Relaxed crystal structures

Pd5AlP (P4/mmm), relaxed in r2SCAN:
{"group": "P4/mmm", "cell": {"a": 3.896, "c": 6.759}, "sites": [["Pd", "1a", 0, 0, 0], ["Pd", "4i", 0, 0.5, 0.289], ["Al", "1c", 0.5, 0.5, 0], ["P", "1b", 0, 0, 0.5]]}

Pd5Sn2 (Ibam), relaxed in r2SCAN:
{"group": "Ibam", "cell": {"a": 6.546, "b": 12.609, "c": 5.69}, "sites": [["Pd", "4a", 0, 0, 0.25], ["Pd", "8g", 0, 0.2303, 0.25], ["Pd", "8j", 0.1852, 0.4007, 0], ["Sn", "8j", 0.2215, 0.6191, 0]]}

YPd5P (P4/mmm), relaxed in r2SCAN:
{"group": "P4/mmm", "cell": {"a": 4.014, "c": 7.053}, "sites": [["Y", "1a", 0, 0, 0], ["Pd", "1c", 0.5, 0.5, 0], ["Pd", "4i", 0, 0.5, 0.3017], ["P", "1d", 0.5, 0.5, 0.5]]}

ScPd5P (P4/mmm), relaxed in r2SCAN:
{"group": "P4/mmm", "cell": {"a": 3.95, "c": 6.888}, "sites": [["Sc", "1a", 0, 0, 0], ["Pd", "1c", 0.5, 0.5, 0], ["Pd", "4i", 0, 0.5, 0.2944], ["P", "1d", 0.5, 0.5, 0.5]]}

Pd3HgPbSe2 (R-3m), relaxed in r2SCAN:
{"group": "R-3m", "cell": {"a": 5.729, "c": 15.629}, "sites": [["Pd", "9d", 0.5, 0, 0.5], ["Hg", "3b", 0, 0, 0.5], ["Pb", "3a", 0, 0, 0], ["Se", "6c", 0, 0, 0.2831]]}

Pd3HgPbSe2 (R-3m), relaxed in r2SCAN:
{"group": "R-3m", "cell": {"a": 5.964, "c": 14.22}, "sites": [["Pd", "9d", 0.5, 0, 0.5], ["Pb", "3b", 0, 0, 0.5], ["Hg", "3a", 0, 0, 0], ["Se", "6c", 0, 0, 0.2875]]}

CePd5As (R-3), relaxed in r2SCAN:
{"group": "R-3", "cell": {"a": 5.287, "c": 30.365}, "sites": [["Ce", "3a", 0, 0, 0], ["Ce", "3b", 0, 0, 0.5], ["Pd", "6c", 0, 0, 0.1663], ["Pd", "6c", 0, 0, 0.3184], ["Pd", "18f", 0.0019, 0.4326, 0.5762], ["As", "6c", 0, 0, 0.3971]]}

CePd5As (P4/mmm), relaxed in r2SCAN:
{"group": "P4/mmm", "cell": {"a": 4.156, "c": 7.052}, "sites": [["Ce", "1a", 0, 0, 0], ["Pd", "1c", 0.5, 0.5, 0], ["Pd", "4i", 0, 0.5, 0.2916], ["As", "1d", 0.5, 0.5, 0.5]]}

Pd5BiAs (R-3), no spin, relaxed in r2SCAN:
{"group": "R-3", "cell": {"a": 5.236, "c": 30.85}, "sites": [["Bi", "3a", 0, 0, 0], ["Bi", "3b", 0, 0, 0.5], ["Pd", "6c", 0, 0, 0.1666], ["Pd", "6c", 0, 0, 0.322], ["Pd", "18f", 0, 0.4304, 0.5773], ["As", "6c", 0, 0, 0.3992]]}

Pd5Sn2 (Pnma), relaxed in r2SCAN:
{"group": "Pnma", "cell": {"a": 5.679, "b": 4.049, "c": 19.906}, "sites": [["Pd", "4c", 0.846, 0.25, 0.033], ["Sn", "4c", 0.3224, 0.25, 0.0433], ["Pd", "4c", 0.0854, 0.75, 0.1141], ["Pd", "4c", 0.5863, 0.75, 0.0999], ["Pd", "4c", 0.3571, 0.25, 0.1803], ["Sn", "4c", 0.8451, 0.25, 0.1783], ["Pd", "4c", 0.1204, 0.75, 0.2538]]}
